Relaxed structures from a DFT study of an adlayer of NH2 on Si-terminated TiSi(210) (axes b < c < a)

They can include metastable forms and reference structures, such as a clean host or a free molecule. Learned potentials proposed many of the starting structures, and made any amorphous part.

A slab (H24N12Si32Ti32), relaxed in rev-vdW-DF2 with the first 36 atoms held:
100
Lattice="10.9641 0 0 -4.5495 8.8918 0 0 0 25" pbc="T T F"
Si -0.157 1.901 6
Si 4.657 3.206 6
Si -2.432 6.347 6
Si 2.382 7.652 6
Ti 2.087 3.151 6.142
Ti 6.984 4.295 6.142
Ti -0.188 7.597 6.142
Ti 4.709 8.741 6.142
Ti 1.447 0.019 6.636
Ti 6.344 1.162 6.636
Ti -0.828 4.465 6.636
Ti 4.069 5.608 6.636
Si 3.774 1.107 6.778
Si 8.588 2.413 6.778
Si 1.499 5.553 6.778
Si 6.313 6.859 6.778
Si 8.401 0.67 8.426
Si 2.251 1.975 8.426
Si 6.126 5.116 8.426
Si -0.024 6.421 8.426
Ti -0.319 1.92 8.568
Ti 4.578 3.064 8.568
Ti -2.594 6.366 8.568
Ti 2.303 7.51 8.568
Ti 7.73 3.234 9.062
Ti 1.663 4.377 9.062
Ti 5.455 7.68 9.062
Ti -0.612 8.823 9.062
Si 6.182 1.181 9.204
Si -0.907 4.322 9.204
Si 3.907 5.627 9.204
Si -3.182 8.768 9.204
Si -0.155 0.744 10.852
Si 3.72 3.885 10.852
Si -2.43 5.19 10.852
Si 1.445 8.331 10.852
Ti 8.251 0.691 10.961
Ti 2.17 1.81 11.016
Ti 5.947 5.126 10.971
Ti -0.094 6.283 10.975
Ti -0.739 3.161 11.431
Ti 3.054 6.456 11.438
Si 7.659 3.083 11.579
Si 1.527 4.419 11.571
Si 5.382 7.526 11.629
Ti 5.311 1.928 11.697
Si -0.814 8.806 11.692
Ti -3.065 7.544 11.905
Si 1.238 2.76 13.19
Si 6.123 3.854 13.18
Si 3.832 8.364 13.183
Ti -2.546 4.995 13.34
Si -0.881 7.03 13.296
Ti 1.283 8.332 13.337
Ti -0.272 0.691 13.548
Ti 3.495 4.165 13.667
Ti 8.095 1.945 13.806
Ti 0.893 5.286 13.791
Ti 5.45 6.231 13.844
Ti 2.656 0.715 13.991
Si -0.83 3.449 14.3
Si 2.919 6.703 14.405
Si 5.524 1.664 14.591
Si -3.099 7.216 14.618
N 9.249 0.85 15.246
N 1.033 1.131 15.27
N 3.911 1.989 15.343
N 4.829 4.821 15.329
N 5.658 0.064 15.435
N 2.009 4.407 15.389
N -2.765 5.561 15.443
H 3.64 2.968 15.53
H 8.626 0.134 15.646
N 6.854 2.376 15.628
N 6.294 7.323 15.55
H 5.785 8.224 15.586
H 0.695 2.018 15.663
H 7.118 3.361 15.673
H 5.455 4.109 15.711
N -1.838 8.136 15.685
H 1.703 3.518 15.79
H -1.088 7.458 15.855
H 0.284 8.593 15.91
H 1.961 8.662 15.926
H 0.861 0.48 16.048
H 9.643 1.389 16.027
H 7.387 5.228 15.97
H -1.919 5.396 15.992
N -0.643 3.385 16.147
H 4.323 5.205 16.136
H 2.411 4.949 16.161
N 3.118 7.119 16.207
H 3.806 1.528 16.257
H 7.085 1.883 16.495
H 6.274 6.874 16.473
H -0.089 4.14 16.557
H -2.201 8.454 16.594
H -1.514 3.283 16.675
H 4.013 7.006 16.686
H 2.364 6.872 16.856

A slab (H24N12Si32Ti32), relaxed in rev-vdW-DF2 with the first 36 atoms held:
100
Lattice="10.9641 0 0 -4.5495 8.8918 0 0 0 25" pbc="T T F"
Si -0.157 1.901 6
Si 4.657 3.206 6
Si -2.432 6.347 6
Si 2.382 7.652 6
Ti 2.087 3.151 6.142
Ti 6.984 4.295 6.142
Ti -0.188 7.597 6.142
Ti 4.709 8.741 6.142
Ti 1.447 0.019 6.636
Ti 6.344 1.162 6.636
Ti -0.828 4.465 6.636
Ti 4.069 5.608 6.636
Si 3.774 1.107 6.778
Si 8.588 2.413 6.778
Si 1.499 5.553 6.778
Si 6.313 6.859 6.778
Si 8.401 0.67 8.426
Si 2.251 1.975 8.426
Si 6.126 5.116 8.426
Si -0.024 6.421 8.426
Ti -0.319 1.92 8.568
Ti 4.578 3.064 8.568
Ti -2.594 6.366 8.568
Ti 2.303 7.51 8.568
Ti 7.73 3.234 9.062
Ti 1.663 4.377 9.062
Ti 5.455 7.68 9.062
Ti -0.612 8.823 9.062
Si 6.182 1.181 9.204
Si -0.907 4.322 9.204
Si 3.907 5.627 9.204
Si -3.182 8.768 9.204
Si -0.155 0.744 10.852
Si 3.72 3.885 10.852
Si -2.43 5.19 10.852
Si 1.445 8.331 10.852
Ti 8.246 0.723 10.949
Ti 2.213 1.805 10.966
Ti 5.967 5.147 10.961
Ti -0.077 6.255 10.959
Ti 5.315 2.01 11.523
Ti -0.756 3.139 11.521
Ti 3.024 6.458 11.463
Ti -3.006 7.593 11.54
Si 1.498 4.372 11.646
Si 5.386 7.54 11.647
Si 7.642 3.094 11.671
Si -0.737 8.826 11.693
Si 1.402 2.543 13.229
Si 3.859 8.562 13.198
Si 6.098 4.12 13.266
Si -0.815 6.961 13.265
Ti -0.098 0.478 13.388
Ti 3.526 4.015 13.383
Ti -2.381 4.919 13.398
Ti 1.3 8.448 13.628
Si 3.125 6.503 13.999
Ti 3.062 0.762 14.078
Ti 7.877 2.069 14.086
Ti 0.803 5.108 14.089
Ti 5.628 6.559 14.14
Si 5.28 2.233 14.344
Si -0.598 2.921 14.318
Si -2.844 7.378 14.297
N 8.117 3.995 15.21
N 2.491 4.301 15.226
N 5.815 8.463 15.222
N 0.007 8.778 15.293
N 2.327 7.332 15.37
H 7.229 4.268 15.648
H 4.952 8.863 15.623
H 2.293 3.386 15.657
H -0.272 7.88 15.709
N 2.314 1.243 15.853
H 8.836 4.026 15.943
H 2.953 4.88 15.94
N 0.115 5.558 15.917
H 1.594 6.83 15.898
H 6.538 8.507 15.949
N 7.835 1.331 15.972
N 5.431 5.814 15.954
H 2.997 7.805 15.983
H 4.934 0.458 16.059
H 1.388 1.655 16.067
N -0.317 2.625 16.064
N 5.146 2.705 16.07
H -0.807 5.959 16.148
N -2.575 7.103 16.055
H 5.197 4.833 16.172
H 7.214 0.594 16.308
H -3.274 6.465 16.446
H -0.942 1.928 16.473
H 4.218 2.583 16.479
H -0.23 3.457 16.648
H -2.521 7.967 16.601
H 2.792 1.016 16.732
H 5.894 2.406 16.696
H 8.019 1.958 16.763
H 0.588 5.27 16.782
H 5.43 6.373 16.811

A slab (H26N13Si32Ti32), relaxed in rev-vdW-DF2 with the first 36 atoms held:
103
Lattice="10.9641 0 0 -4.5495 8.8918 0 0 0 25" pbc="T T F"
Si -0.157 1.901 6
Si 4.657 3.206 6
Si -2.432 6.347 6
Si 2.382 7.652 6
Ti 2.087 3.151 6.142
Ti 6.984 4.295 6.142
Ti -0.188 7.597 6.142
Ti 4.709 8.741 6.142
Ti 1.447 0.019 6.636
Ti 6.344 1.162 6.636
Ti -0.828 4.465 6.636
Ti 4.069 5.608 6.636
Si 3.774 1.107 6.778
Si 8.588 2.413 6.778
Si 1.499 5.553 6.778
Si 6.313 6.859 6.778
Si 8.401 0.67 8.426
Si 2.251 1.975 8.426
Si 6.126 5.116 8.426
Si -0.024 6.421 8.426
Ti -0.319 1.92 8.568
Ti 4.578 3.064 8.568
Ti -2.594 6.366 8.568
Ti 2.303 7.51 8.568
Ti 7.73 3.234 9.062
Ti 1.663 4.377 9.062
Ti 5.455 7.68 9.062
Ti -0.612 8.823 9.062
Si 6.182 1.181 9.204
Si -0.907 4.322 9.204
Si 3.907 5.627 9.204
Si -3.182 8.768 9.204
Si -0.155 0.744 10.852
Si 3.72 3.885 10.852
Si -2.43 5.19 10.852
Si 1.445 8.331 10.852
Ti 8.234 0.68 10.967
Ti 2.181 1.841 10.951
Ti 5.981 5.139 10.952
Ti -0.116 6.277 11.021
Ti 5.345 2.013 11.423
Ti -3.006 7.607 11.432
Si 7.67 3.069 11.604
Si 5.397 7.529 11.585
Si 3.787 0.026 11.658
Ti -0.769 3.147 11.661
Si 1.47 4.385 11.667
Ti 3.045 6.37 11.68
Si 6.125 3.893 13.142
Si 1.34 2.599 13.205
Si -1.034 7.214 13.217
Si 3.841 8.251 13.159
Ti 3.583 3.88 13.301
Ti 10.652 0.543 13.508
Ti -2.54 5.103 13.5
Ti 1.243 8.566 13.666
Ti 7.768 1.752 13.812
Ti 5.771 6.325 13.794
Ti 0.384 5.139 13.97
Ti 3.067 0.893 14.063
Si -0.916 2.891 14.345
Si -3.126 7.782 14.304
Si 5.227 2.211 14.354
Si 3.222 6.016 14.661
N 6.946 5.194 15.187
N -1.243 5.539 15.218
N 7.142 0.321 15.255
N 3.408 4.401 15.431
N 1.621 6.296 15.407
N -0.076 8.699 15.363
N 8.569 2.83 15.491
N 0.327 3.571 15.515
N 10.347 0.482 15.597
H 8.058 3.714 15.632
H 6.351 4.446 15.575
H -1.581 6.415 15.646
N 4.574 6.751 15.6
H 1.249 7.25 15.554
H 3.334 8.613 15.62
H 1.122 2.927 15.699
H 4.878 7.757 15.656
H 2.695 3.753 15.785
H -0.614 7.927 15.761
N 2.386 1.587 15.94
H 4.3 4.16 15.875
H -1.403 4.872 15.984
H 7.36 5.678 15.988
H 6.639 0.66 16.083
N 5.484 2.623 16.131
N -2.831 7.605 16.131
H 0.068 0.035 16.211
H 4.79 0.362 16.168
H 9.749 1.038 16.208
H 1.425 1.327 16.189
H 1.556 5.821 16.316
H 8.679 2.348 16.393
H -0.031 3.891 16.425
H 4.827 6.253 16.458
H -2.478 8.482 16.524
H 6.385 2.447 16.575
H -3.599 7.265 16.716
H 2.946 1.462 16.793
H 4.733 2.412 16.791

A slab (H26N13Si32Ti32), relaxed in rev-vdW-DF2 with the first 36 atoms held:
103
Lattice="10.9641 0 0 -4.5495 8.8918 0 0 0 25" pbc="T T F"
Si -0.157 1.901 6
Si 4.657 3.206 6
Si -2.432 6.347 6
Si 2.382 7.652 6
Ti 2.087 3.151 6.142
Ti 6.984 4.295 6.142
Ti -0.188 7.597 6.142
Ti 4.709 8.741 6.142
Ti 1.447 0.019 6.636
Ti 6.344 1.162 6.636
Ti -0.828 4.465 6.636
Ti 4.069 5.608 6.636
Si 3.774 1.107 6.778
Si 8.588 2.413 6.778
Si 1.499 5.553 6.778
Si 6.313 6.859 6.778
Si 8.401 0.67 8.426
Si 2.251 1.975 8.426
Si 6.126 5.116 8.426
Si -0.024 6.421 8.426
Ti -0.319 1.92 8.568
Ti 4.578 3.064 8.568
Ti -2.594 6.366 8.568
Ti 2.303 7.51 8.568
Ti 7.73 3.234 9.062
Ti 1.663 4.377 9.062
Ti 5.455 7.68 9.062
Ti -0.612 8.823 9.062
Si 6.182 1.181 9.204
Si -0.907 4.322 9.204
Si 3.907 5.627 9.204
Si -3.182 8.768 9.204
Si -0.155 0.744 10.852
Si 3.72 3.885 10.852
Si -2.43 5.19 10.852
Si 1.445 8.331 10.852
Ti 8.256 0.685 10.955
Ti 2.16 1.826 11.026
Ti 5.952 5.121 10.965
Ti -0.098 6.286 10.966
Ti -0.73 3.16 11.428
Ti 3.072 6.462 11.425
Si 7.663 3.076 11.568
Si 5.395 7.519 11.619
Ti 5.317 1.925 11.716
Si 1.522 4.468 11.654
Si -0.814 8.816 11.684
Ti -3.058 7.546 11.89
Si 1.235 2.77 13.218
Si 6.147 3.85 13.174
Si 3.841 8.342 13.16
Ti -2.534 4.994 13.333
Si -0.875 7.05 13.263
Ti 1.305 8.34 13.319
Ti -0.279 0.674 13.517
Ti 3.521 4.133 13.678
Ti 8.073 1.909 13.785
Ti 5.488 6.215 13.829
Ti 2.661 0.695 13.99
Ti 0.842 5.313 14.053
Si -0.867 3.385 14.293
Si 2.954 6.68 14.396
Si 5.512 1.668 14.568
Si -3.081 7.21 14.617
N 9.234 0.78 15.204
N 1.015 1.109 15.239
N 4.87 4.814 15.298
N 5.655 0.051 15.403
N 3.916 1.932 15.35
N 2.19 4.183 15.384
N -2.653 5.577 15.398
H 3.467 2.864 15.465
N 6.312 7.283 15.544
H 8.607 0.06 15.59
H 0.653 1.98 15.65
N 6.857 2.358 15.607
H 5.798 8.18 15.586
H 7.108 3.345 15.674
H 5.458 4.074 15.683
N -1.847 8.141 15.665
H 1.65 3.413 15.786
H -1.732 5.579 15.877
H -1.151 7.414 15.918
H 0.247 8.657 15.875
H 1.939 8.66 15.933
H 0.851 0.445 16.008
H 9.638 1.284 16.001
H 7.577 5.222 16.016
N 0.231 6.02 15.999
N -0.724 3.231 16.133
H 4.349 5.189 16.099
H 0.603 6.966 16.095
H 2.493 4.75 16.185
N 3.199 7.11 16.183
H 3.874 1.52 16.292
H 7.068 1.859 16.476
H -0.454 4.133 16.529
H 6.299 6.818 16.459
H -2.229 8.51 16.545
H 9.34 2.996 16.563
H 4.125 7.036 16.605
H 0.637 5.527 16.808
H 2.506 6.757 16.848

A slab (H26N13Si32Ti32), relaxed in rev-vdW-DF2 with the first 36 atoms held:
103
Lattice="10.9641 0 0 -4.5495 8.8918 0 0 0 25" pbc="T T F"
Si -0.157 1.901 6
Si 4.657 3.206 6
Si -2.432 6.347 6
Si 2.382 7.652 6
Ti 2.087 3.151 6.142
Ti 6.984 4.295 6.142
Ti -0.188 7.597 6.142
Ti 4.709 8.741 6.142
Ti 1.447 0.019 6.636
Ti 6.344 1.162 6.636
Ti -0.828 4.465 6.636
Ti 4.069 5.608 6.636
Si 3.774 1.107 6.778
Si 8.588 2.413 6.778
Si 1.499 5.553 6.778
Si 6.313 6.859 6.778
Si 8.401 0.67 8.426
Si 2.251 1.975 8.426
Si 6.126 5.116 8.426
Si -0.024 6.421 8.426
Ti -0.319 1.92 8.568
Ti 4.578 3.064 8.568
Ti -2.594 6.366 8.568
Ti 2.303 7.51 8.568
Ti 7.73 3.234 9.062
Ti 1.663 4.377 9.062
Ti 5.455 7.68 9.062
Ti -0.612 8.823 9.062
Si 6.182 1.181 9.204
Si -0.907 4.322 9.204
Si 3.907 5.627 9.204
Si -3.182 8.768 9.204
Si -0.155 0.744 10.852
Si 3.72 3.885 10.852
Si -2.43 5.19 10.852
Si 1.445 8.331 10.852
Ti 8.231 0.686 10.975
Ti 2.174 1.846 10.967
Ti 5.97 5.108 10.964
Ti -0.107 6.274 10.992
Ti 5.351 2.029 11.498
Ti -3.003 7.603 11.458
Si 3.793 0.026 11.632
Si 7.662 3.099 11.622
Si 5.402 7.487 11.624
Si 1.456 4.371 11.67
Ti 3.019 6.386 11.782
Ti -0.785 3.09 11.896
Si -0.971 7.204 13.187
Si 3.901 8.338 13.171
Ti -0.21 0.532 13.341
Si 1.401 2.623 13.265
Ti 3.57 3.975 13.309
Si 6.231 4.014 13.286
Ti -2.391 5.108 13.371
Ti 1.245 8.582 13.609
Ti 7.798 1.8 13.817
Ti 3.07 0.865 14.019
Ti 0.371 5.103 14
Ti 5.709 6.34 14.07
Si -3.118 7.65 14.239
Si 5.17 2.273 14.296
Si 3.011 6.196 14.537
Si -0.801 2.722 14.654
N 7.067 0.426 15.209
N -1.436 5.39 15.229
N -0.069 8.69 15.311
N -0.316 1.091 15.402
N 3.374 4.58 15.374
N 1.462 6.343 15.454
H 0.97 7.258 15.523
N 8.609 2.722 15.615
N 4.277 6.986 15.605
H 4.554 7.968 15.571
H 8.006 3.539 15.701
N 0.418 3.674 15.682
H -1.542 6.311 15.675
H -0.794 8.072 15.706
H 2.992 8.554 15.688
N 6.361 5.451 15.842
H 6.581 0.985 15.934
H 0.619 1.142 15.852
H 1.135 2.975 15.945
H 2.583 4.241 15.926
H 4.254 4.512 15.894
N 2.514 1.587 15.952
H 2.867 2.546 15.979
H -1.533 4.728 16.006
H 7.346 5.199 15.959
N -2.738 7.705 16.041
H 4.834 0.348 16.103
H 9.964 0.704 16.055
N 5.516 2.513 16.072
H 5.91 3.46 16.209
H 1.511 5.952 16.403
H -2.818 8.648 16.423
H 8.513 2.147 16.456
H -3.422 7.107 16.515
H 0.035 4.059 16.555
H 4.365 6.609 16.554
H 4.675 2.444 16.65
H 2.973 1.129 16.751
H 6.031 5.75 16.77

A slab (H28N14Si32Ti32), relaxed in rev-vdW-DF2 with the first 36 atoms held:
106
Lattice="10.9641 0 0 -4.5495 8.8918 0 0 0 25" pbc="T T F"
Si -0.157 1.901 6
Si 4.657 3.206 6
Si -2.432 6.347 6
Si 2.382 7.652 6
Ti 2.087 3.151 6.142
Ti 6.984 4.295 6.142
Ti -0.188 7.597 6.142
Ti 4.709 8.741 6.142
Ti 1.447 0.019 6.636
Ti 6.344 1.162 6.636
Ti -0.828 4.465 6.636
Ti 4.069 5.608 6.636
Si 3.774 1.107 6.778
Si 8.588 2.413 6.778
Si 1.499 5.553 6.778
Si 6.313 6.859 6.778
Si 8.401 0.67 8.426
Si 2.251 1.975 8.426
Si 6.126 5.116 8.426
Si -0.024 6.421 8.426
Ti -0.319 1.92 8.568
Ti 4.578 3.064 8.568
Ti -2.594 6.366 8.568
Ti 2.303 7.51 8.568
Ti 7.73 3.234 9.062
Ti 1.663 4.377 9.062
Ti 5.455 7.68 9.062
Ti -0.612 8.823 9.062
Si 6.182 1.181 9.204
Si -0.907 4.322 9.204
Si 3.907 5.627 9.204
Si -3.182 8.768 9.204
Si -0.155 0.744 10.852
Si 3.72 3.885 10.852
Si -2.43 5.19 10.852
Si 1.445 8.331 10.852
Ti 8.23 0.706 10.943
Ti 2.177 1.846 10.976
Ti 5.964 5.136 10.974
Ti -0.09 6.268 10.99
Ti 5.343 2.008 11.425
Ti 3.034 6.421 11.411
Ti -3.038 7.594 11.456
Si 3.787 0.011 11.635
Si 7.672 3.085 11.621
Si 5.369 7.532 11.56
Si 1.507 4.404 11.725
Ti -0.768 3.134 11.878
Si 3.728 8.186 13.067
Si 6.118 3.873 13.167
Si -0.975 7.17 13.168
Si 1.403 2.605 13.27
Ti 3.612 3.921 13.399
Ti 10.627 0.419 13.503
Ti -2.59 5.147 13.531
Ti 1.236 8.541 13.629
Ti 7.818 1.721 13.791
Ti 5.637 6.351 13.76
Ti 3.151 0.834 14.033
Ti 0.401 5.111 13.998
Si -2.982 7.702 14.275
Si 5.245 2.186 14.379
Si -0.789 2.833 14.607
N 5.588 7.855 15.121
N 7.197 0.317 15.238
N 6.801 5.178 15.223
N -1.289 5.536 15.211
Si 3.597 5.995 15.345
N 1.797 6.311 15.274
N -0.007 8.599 15.339
N -0.218 1.361 15.447
H 1.531 7.3 15.435
N 8.581 2.839 15.514
H 4.766 8.317 15.498
H 8.025 3.711 15.567
N 3.366 4.263 15.588
H 6.226 4.407 15.583
H -1.436 6.455 15.636
H 3.18 8.465 15.703
H 0.781 1.33 15.79
N 0.431 3.849 15.757
H -0.633 7.908 15.756
H 6.271 7.843 15.89
H 6.682 0.743 16.018
N 2.535 1.443 16.006
H 1.054 3.091 16.05
H 2.471 4.046 16.03
H -1.503 4.893 15.985
H 4.888 0.259 16.131
H 4.164 3.817 16.071
H 7.063 5.718 16.053
H 1.371 5.855 16.096
N -2.747 7.656 16.108
H 10.126 1.002 16.174
H 2.809 2.402 16.197
N 5.502 2.524 16.196
H 8.569 2.356 16.419
H -2.841 8.572 16.549
H 6.437 2.554 16.602
H -0.019 4.206 16.608
H 2.981 0.907 16.762
H -3.042 6.924 16.758
H 4.872 2.064 16.858
N 3.874 6.739 16.953
H 4.837 6.756 17.289
H 3.269 6.394 17.704

A slab (H28N14Si32Ti32), relaxed in rev-vdW-DF2 with the first 36 atoms held:
106
Lattice="10.9641 0 0 -4.5495 8.8918 0 0 0 25" pbc="T T F"
Si -0.157 1.901 6
Si 4.657 3.206 6
Si -2.432 6.347 6
Si 2.382 7.652 6
Ti 2.087 3.151 6.142
Ti 6.984 4.295 6.142
Ti -0.188 7.597 6.142
Ti 4.709 8.741 6.142
Ti 1.447 0.019 6.636
Ti 6.344 1.162 6.636
Ti -0.828 4.465 6.636
Ti 4.069 5.608 6.636
Si 3.774 1.107 6.778
Si 8.588 2.413 6.778
Si 1.499 5.553 6.778
Si 6.313 6.859 6.778
Si 8.401 0.67 8.426
Si 2.251 1.975 8.426
Si 6.126 5.116 8.426
Si -0.024 6.421 8.426
Ti -0.319 1.92 8.568
Ti 4.578 3.064 8.568
Ti -2.594 6.366 8.568
Ti 2.303 7.51 8.568
Ti 7.73 3.234 9.062
Ti 1.663 4.377 9.062
Ti 5.455 7.68 9.062
Ti -0.612 8.823 9.062
Si 6.182 1.181 9.204
Si -0.907 4.322 9.204
Si 3.907 5.627 9.204
Si -3.182 8.768 9.204
Si -0.155 0.744 10.852
Si 3.72 3.885 10.852
Si -2.43 5.19 10.852
Si 1.445 8.331 10.852
Ti 8.252 0.688 10.978
Ti 2.159 1.848 11.049
Ti 5.969 5.14 10.973
Ti -0.114 6.293 11.034
Ti 5.337 1.999 11.456
Ti -0.722 3.139 11.475
Ti 3.063 6.434 11.472
Ti -3.001 7.587 11.464
Si 7.676 3.101 11.579
Si 5.409 7.53 11.639
Si 1.494 4.403 11.667
Si -0.77 8.856 11.708
Si 6.069 3.786 13.152
Si 3.756 8.231 13.174
Ti 3.513 3.941 13.323
Ti 10.613 0.535 13.444
Ti 8.322 5.006 13.377
Si -1.161 7.156 13.445
Si 1.092 2.727 13.502
Ti 1.213 8.352 13.479
Ti 7.961 1.928 13.773
Ti 0.828 5.498 13.845
Ti 3.308 1.187 13.897
Ti 5.582 6.305 13.903
H 4.627 3.661 14.945
H 2.589 7.633 14.921
N 4.345 2.625 15.125
N 9.013 3.564 15.065
N 7.113 5.477 15.142
N 9.218 0.969 15.208
N 2.006 6.778 15.164
Si -2.413 8.242 15.226
N 6.786 8.155 15.215
Si -0.186 3.438 15.329
Si 3.212 5.412 15.344
Si 6.033 1.968 15.403
H 8.657 4.463 15.445
H 8.831 0.062 15.473
H 8.397 2.901 15.592
H 6.736 4.647 15.623
H 10.915 0.083 15.681
N 5.425 0.298 15.741
H 6.326 7.351 15.671
H 1.82 1.757 15.819
N 0.035 5.119 15.895
H 7.596 6.004 15.883
N 2.416 0.946 16.004
H 3.834 2.727 16.015
N 4.596 6.433 16.018
H 1.486 6.948 16.03
H 9.471 1.441 16.086
H -0.818 5.656 16.092
H 4.536 0.246 16.25
H 1.565 8.71 16.328
H 4.29 7.283 16.507
H 0.717 5.237 16.654
H 5.162 5.886 16.68
N -1.928 7.239 16.658
H 2.856 1.036 16.928
N 0.185 2.711 16.922
N 2.863 4.615 16.907
H -0.939 7.346 16.907
N 6.287 2.821 16.972
H 2.166 3.874 17.022
H 0.3 1.716 17.108
H 7.158 2.674 17.482
H -2.463 7.49 17.499
H 5.52 2.939 17.642
H -0.197 3.186 17.743
H 3.115 5.034 17.804

A slab (H28N14Si32Ti32), relaxed in rev-vdW-DF2 with the first 36 atoms held:
106
Lattice="10.9641 0 0 -4.5495 8.8918 0 0 0 25" pbc="T T F"
Si -0.157 1.901 6
Si 4.657 3.206 6
Si -2.432 6.347 6
Si 2.382 7.652 6
Ti 2.087 3.151 6.142
Ti 6.984 4.295 6.142
Ti -0.188 7.597 6.142
Ti 4.709 8.741 6.142
Ti 1.447 0.019 6.636
Ti 6.344 1.162 6.636
Ti -0.828 4.465 6.636
Ti 4.069 5.608 6.636
Si 3.774 1.107 6.778
Si 8.588 2.413 6.778
Si 1.499 5.553 6.778
Si 6.313 6.859 6.778
Si 8.401 0.67 8.426
Si 2.251 1.975 8.426
Si 6.126 5.116 8.426
Si -0.024 6.421 8.426
Ti -0.319 1.92 8.568
Ti 4.578 3.064 8.568
Ti -2.594 6.366 8.568
Ti 2.303 7.51 8.568
Ti 7.73 3.234 9.062
Ti 1.663 4.377 9.062
Ti 5.455 7.68 9.062
Ti -0.612 8.823 9.062
Si 6.182 1.181 9.204
Si -0.907 4.322 9.204
Si 3.907 5.627 9.204
Si -3.182 8.768 9.204
Si -0.155 0.744 10.852
Si 3.72 3.885 10.852
Si -2.43 5.19 10.852
Si 1.445 8.331 10.852
Ti 2.183 1.837 10.945
Ti 8.229 0.666 10.984
Ti 5.971 5.136 10.953
Ti -0.103 6.267 11.009
Ti 5.339 2.012 11.438
Ti -3.017 7.618 11.502
Si 3.794 0.022 11.641
Si 7.642 3.088 11.618
Si 1.462 4.351 11.624
Si 5.4 7.505 11.622
Ti 3.037 6.368 11.742
Ti -0.807 3.1 11.836
Si 1.372 2.598 13.205
Si 6.101 3.958 13.181
Si -1.004 7.229 13.174
Si 3.896 8.29 13.213
Ti -0.227 0.562 13.332
Ti 3.556 3.848 13.293
Ti -2.562 5.185 13.508
Ti 1.292 8.594 13.642
Ti 7.752 1.787 13.809
Ti 0.438 5.092 13.889
Ti 3.067 0.855 14.014
Ti 5.813 6.443 13.974
Si 5.221 2.24 14.372
Si -0.836 2.888 14.521
Si 3.09 6.027 14.537
Si -2.854 7.771 14.744
N -1.22 5.518 15.108
N 7.199 0.397 15.286
N -0.424 1.313 15.344
N 3.257 4.362 15.309
N 6.985 5.167 15.266
N 1.515 6.326 15.352
N 0.044 8.752 15.351
N 8.569 2.927 15.467
H 7.999 3.803 15.47
H -0.969 6.428 15.472
H 1.114 7.283 15.466
N 6.527 7.673 15.545
N 0.444 3.738 15.602
H 6.321 4.469 15.629
H 6.054 8.565 15.63
H 2.388 4.034 15.724
N 4.315 6.583 15.703
H 3.242 8.548 15.653
H 0.518 1.335 15.812
H -0.727 8.219 15.764
H 1.094 2.967 15.866
H 4.074 4.124 15.885
H -1.465 4.973 15.945
H 9.793 1.102 16.011
N 2.378 1.538 15.975
H 4.456 7.546 15.987
H 4.923 0.447 16.125
H 6.689 0.755 16.102
H 7.43 5.633 16.076
N 5.444 2.668 16.163
H 2.91 2.349 16.302
H 1.502 5.905 16.291
H 8.582 2.519 16.41
H 6.498 7.14 16.417
H 0.077 4.143 16.472
H 4.454 5.98 16.518
H 6.373 2.613 16.583
H 2.506 0.834 16.71
N -2.303 7.329 16.65
H 4.766 2.292 16.832
H -1.397 7.11 17.08
H -2.736 8.032 17.258

A slab (H28N14Si32Ti32), relaxed in rev-vdW-DF2 with the first 36 atoms held:
106
Lattice="10.9641 0 0 -4.5495 8.8918 0 0 0 25" pbc="T T F"
Si -0.157 1.901 6
Si 4.657 3.206 6
Si -2.432 6.347 6
Si 2.382 7.652 6
Ti 2.087 3.151 6.142
Ti 6.984 4.295 6.142
Ti -0.188 7.597 6.142
Ti 4.709 8.741 6.142
Ti 1.447 0.019 6.636
Ti 6.344 1.162 6.636
Ti -0.828 4.465 6.636
Ti 4.069 5.608 6.636
Si 3.774 1.107 6.778
Si 8.588 2.413 6.778
Si 1.499 5.553 6.778
Si 6.313 6.859 6.778
Si 8.401 0.67 8.426
Si 2.251 1.975 8.426
Si 6.126 5.116 8.426
Si -0.024 6.421 8.426
Ti -0.319 1.92 8.568
Ti 4.578 3.064 8.568
Ti -2.594 6.366 8.568
Ti 2.303 7.51 8.568
Ti 7.73 3.234 9.062
Ti 1.663 4.377 9.062
Ti 5.455 7.68 9.062
Ti -0.612 8.823 9.062
Si 6.182 1.181 9.204
Si -0.907 4.322 9.204
Si 3.907 5.627 9.204
Si -3.182 8.768 9.204
Si -0.155 0.744 10.852
Si 3.72 3.885 10.852
Si -2.43 5.19 10.852
Si 1.445 8.331 10.852
Ti 8.246 0.712 10.977
Ti 2.167 1.845 11.037
Ti 5.963 5.139 10.993
Ti -0.08 6.264 10.982
Ti 3.037 6.409 11.447
Ti 5.312 1.984 11.465
Ti -0.721 3.139 11.455
Si 7.671 3.129 11.623
Si 5.362 7.547 11.579
Ti -3.049 7.594 11.604
Si -0.773 8.806 11.649
Si 1.489 4.404 11.771
Si 3.748 8.157 13.138
Si 6.055 3.736 13.222
Ti 3.536 3.826 13.331
Si -0.929 6.925 13.289
Ti 10.559 0.592 13.412
Ti 1.225 8.425 13.402
Si 1.109 2.731 13.49
Ti 8.2 5.125 13.573
Ti 7.676 1.719 13.708
Ti 3.135 0.98 13.809
Ti 5.562 6.303 13.783
Ti 1.154 5.574 14.156
Si -2.964 7.801 14.39
N 9.162 1.299 15.046
N 4.582 0.173 15.074
H 2.52 8.175 15.117
N 6.359 8.223 15.115
N 4.227 2.604 15.234
Si 5.717 1.5 15.332
H 4.57 3.582 15.335
N 6.774 5.423 15.273
N 2.185 7.192 15.306
N -1.974 4.028 15.379
H 8.876 0.449 15.544
H 8.544 3.103 15.473
Si -0.211 4.044 15.497
Si 3.667 6.12 15.485
H 5.599 7.578 15.454
H 0.054 8.158 15.54
H 9.814 1.765 15.697
H 6.513 4.51 15.665
H 2.738 3.83 15.89
N 2.461 4.806 15.907
H -4.513 8.857 15.917
H 7.134 5.991 16.05
H 3.665 2.384 16.078
H 8.596 4.617 16.117
N -2.279 7.629 16.141
N -0.086 5.714 16.175
H -0.954 6.293 16.194
H 1.621 7.233 16.166
H -1.577 8.355 16.316
H 1.118 2.492 16.841
N 0.169 2.86 16.752
H 2.03 4.938 16.831
H -2.996 7.738 16.866
N 6.07 1.417 17.107
H 0.378 5.805 17.088
N 4.269 6.703 17.076
H 7.021 1.698 17.356
H 5.136 6.275 17.406
H 5.904 0.501 17.536
H -0.231 3.016 17.68
H 3.635 6.821 17.871
N 3.159 2.03 18.107
H 4.19 1.951 18.052
H 2.808 1.13 18.445
H 2.946 2.721 18.831
